Relaxed structures: P6322 BaAl2O4(0001) on P-3c1 Mg4Nb2O9(0001)

1 cell of BaAl2O4(0001) on 1 of Mg4Nb2O9(0001), with [2-1-10] along [11-20]; the film is strained by −0.9% and −0.9% in the plane and +0.5% along its normal. The learned potential PET-MAD placed the film on the substrate, for up to three pairs of terminations. DFT then relaxed up to 6 Å on each side of the interface, with the rest of the substrate held and the rest of the film rigid, and the same atoms of each slab alone.

The interface (10 Al, 5 Ba, 12 Mg, 6 Nb and 47 O atoms), relaxed in r2SCAN+rVV10:
80
Lattice="5.1378 0 0 -2.5689 4.4495 0 0 0 56" pbc="T T F"
Mg -0.002 2.964 7.371
O 1.679 0.129 7.719
O 4.184 1.386 7.716
O 1.841 2.925 7.72
Nb 2.567 4.447 8.534
Mg 2.568 1.481 9.105
O 0.744 1.305 10.032
O -1.814 3.15 10.035
O 1.064 4.442 10.033
Mg -0.001 2.966 10.899
Nb 0 0 11.542
O -0.747 1.55 12.353
O 1.6 3.028 12.353
O -0.853 4.321 12.353
Mg 2.569 1.483 13.302
Mg 0 2.966 13.758
O 3.422 0.128 14.707
O 0.969 1.422 14.707
O 3.316 2.9 14.707
Nb 0 0 15.506
Mg 2.569 1.483 16.198
O 1.491 0 17.015
O -0.746 1.291 17.015
O 1.823 3.158 17.015
Mg 0 2.966 17.832
Nb 0 0 18.523
O 0.747 1.55 19.323
O -1.6 3.028 19.323
O 0.853 4.321 19.323
Mg 2.569 1.483 20.272
Mg 0 2.966 20.728
O 1.716 0.128 21.676
O 4.169 1.422 21.676
O 1.822 2.9 21.676
Nb 0 0 22.477
Mg 2.568 1.482 23.172
O 3.651 0.002 23.986
O 0.746 1.284 23.986
O 3.308 3.159 23.986
Mg -0.001 2.965 24.794
Nb 2.567 4.447 25.497
O -0.71 1.577 26.298
O 1.554 3.043 26.297
O -0.848 4.271 26.298
Mg 2.567 1.479 27.374
Al -0.003 2.962 27.716
O 0.816 1.52 28.506
O -1.661 2.975 28.506
O 0.837 4.391 28.506
Al 2.566 4.445 28.96
O 2.566 4.444 30.714
Ba 2.566 1.479 30.786
Al 2.567 4.445 32.46
O -0.777 1.479 32.959
O 1.67 3.032 32.961
O -0.899 4.374 32.958
Al -0.003 2.962 33.445
Ba 2.566 1.479 35.188
O -0.003 2.962 35.188
Al -0.003 2.962 36.93
O 0.772 1.479 37.416
O -1.675 3.032 37.416
O 0.894 4.375 37.416
Al 2.566 4.445 37.901
Ba 2.566 1.479 39.644
O 2.566 4.445 39.644
Al 2.567 4.445 41.387
O -0.777 1.479 41.872
O 1.67 3.032 41.874
O -0.899 4.374 41.871
Al -0.003 2.962 42.358
Ba 2.567 1.478 44.102
O -0.005 2.965 44.101
Al -0.002 2.961 45.843
O 0.776 1.471 46.322
O -1.68 3.031 46.331
O 0.898 4.378 46.33
Al 2.568 4.445 46.911
Ba 2.565 1.479 48.397
O 0.001 0.001 48.642

The strained slab of P6322 BaAl2O4(0001) alone (10 Al, 5 Ba and 20 O atoms), relaxed in r2SCAN+rVV10:
35
Lattice="5.1378 0 0 -2.5689 4.4495 0 0 0 33.6" pbc="T T F"
Al -0.015 2.967 6.651
O -1.68 3.042 6.845
O 0.751 1.489 6.868
O 0.881 4.369 6.872
Al 2.557 4.447 7.297
Ba 2.56 1.481 9.055
O 2.569 4.437 9.051
Al 2.566 4.443 10.794
O -0.778 1.477 11.282
O 1.669 3.031 11.283
O -0.899 4.373 11.28
Al -0.003 2.96 11.767
Ba 2.566 1.477 13.51
O -0.003 2.961 13.51
Al -0.004 2.961 15.253
O 0.772 1.477 15.738
O -1.676 3.031 15.739
O 0.893 4.373 15.739
Al 2.566 4.444 16.224
Ba 2.566 1.478 17.967
O 2.565 4.444 17.967
Al 2.566 4.443 19.71
O -0.778 1.477 20.195
O 1.669 3.031 20.197
O -0.899 4.373 20.194
Al -0.003 2.96 20.681
Ba 2.566 1.476 22.424
O -0.005 2.964 22.424
Al -0.003 2.96 24.166
O 0.775 1.47 24.645
O -1.68 3.03 24.654
O 0.898 4.377 24.652
Al 2.567 4.444 25.233
Ba 2.565 1.478 26.719
O 0.001 0 26.965

The interface (10 Al, 5 Ba, 12 Mg, 6 Nb and 47 O atoms), relaxed in r2SCAN+rVV10:
80
Lattice="5.1378 0 0 -2.5689 4.4495 0 0 0 56" pbc="T T F"
Mg -0.002 2.964 7.202
O 4.184 1.386 7.548
O 1.679 0.129 7.55
O 1.841 2.925 7.551
Nb 2.567 4.447 8.365
Mg 2.568 1.481 8.936
O 0.744 1.305 9.863
O -1.814 3.15 9.867
O 1.064 4.442 9.865
Mg -0.001 2.966 10.73
Nb 0 0 11.373
O -0.747 1.55 12.185
O 1.6 3.028 12.185
O -0.853 4.321 12.185
Mg 2.569 1.483 13.133
Mg 0 2.966 13.589
O 3.422 0.128 14.538
O 0.969 1.422 14.538
O 3.316 2.9 14.538
Nb 0 0 15.338
Mg 2.569 1.483 16.029
O 1.491 0 16.846
O -0.746 1.291 16.846
O 1.823 3.158 16.846
Mg 0 2.966 17.663
Nb 0 0 18.355
O 0.747 1.55 19.154
O -1.6 3.028 19.154
O 0.853 4.321 19.154
Mg 2.569 1.483 20.103
Mg 0 2.966 20.559
O 1.716 0.128 21.508
O 4.169 1.422 21.508
O 1.822 2.9 21.508
Nb 0 0 22.314
Mg 2.569 1.484 22.976
O 3.634 0.004 23.822
O 0.753 1.303 23.822
O 3.318 3.148 23.823
Mg 0 2.969 24.736
Nb 0 0.004 25.313
O -0.707 1.53 26.148
O 1.599 3.079 26.147
O -0.895 4.301 26.149
Mg 2.568 1.488 26.668
O 2.568 1.494 28.542
Ba -0.001 2.973 28.616
Al 2.568 1.492 30.278
O 1.675 0.073 30.785
O 4.243 1.427 30.786
O 1.786 2.974 30.79
Al 0 0.009 31.27
O 0.002 0.011 33.014
Ba -0.001 2.976 33.015
Al 0.001 0.012 34.757
O 3.466 0.082 35.242
O 0.898 1.425 35.241
O 3.344 2.978 35.244
Al 2.569 1.495 35.728
O 2.569 1.495 37.471
Ba 0 2.978 37.471
Al 2.569 1.494 39.214
O 1.672 0.081 39.7
O 4.241 1.424 39.699
O 1.794 2.978 39.699
Al 0 0.011 40.185
O 0 0.011 41.927
Ba 0 2.978 41.928
Al 0.001 0.012 43.67
O 3.466 0.082 44.156
O 0.898 1.425 44.154
O 3.344 2.978 44.157
Al 2.569 1.495 44.641
O 2.567 1.497 46.383
Ba -0.001 2.976 46.393
Al 2.567 1.493 48.135
O 1.66 0.085 48.568
O 4.239 1.41 48.572
O 1.803 2.979 48.579
Al -0.002 0.009 48.801

The strained slab of P6322 BaAl2O4(0001) alone (10 Al, 5 Ba and 20 O atoms), relaxed in r2SCAN+rVV10:
35
Lattice="5.1378 0 0 -2.5689 4.4495 0 0 0 33.6" pbc="T T F"
O 2.66 1.419 6.644
Ba -0.004 3.058 6.893
Al 2.605 1.534 8.372
O 1.821 3.045 8.853
O 1.702 0.148 8.986
O 4.261 1.504 8.991
Al 0.013 0.061 9.43
Ba 0.008 3.007 11.183
O 2.557 4.439 11.172
Al 0.001 0.016 12.917
O 3.466 0.087 13.402
O 0.898 1.429 13.401
O 3.344 2.983 13.404
Al 2.569 1.499 13.888
O 2.569 1.499 15.631
Ba 0 2.983 15.631
Al 2.569 1.499 17.373
O 1.672 0.086 17.859
O 4.241 1.429 17.858
O 1.794 2.982 17.859
Al 0 0.016 18.345
O 0 0.015 20.087
Ba 0 2.983 20.087
Al 0.001 0.016 21.83
O 3.466 0.087 22.316
O 0.898 1.429 22.314
O 3.344 2.983 22.317
Al 2.569 1.499 22.801
O 2.567 1.502 24.543
Ba -0.001 2.98 24.553
Al 2.567 1.498 26.295
O 1.66 0.09 26.728
O 4.238 1.414 26.732
O 1.802 2.984 26.739
Al -0.002 0.013 26.961
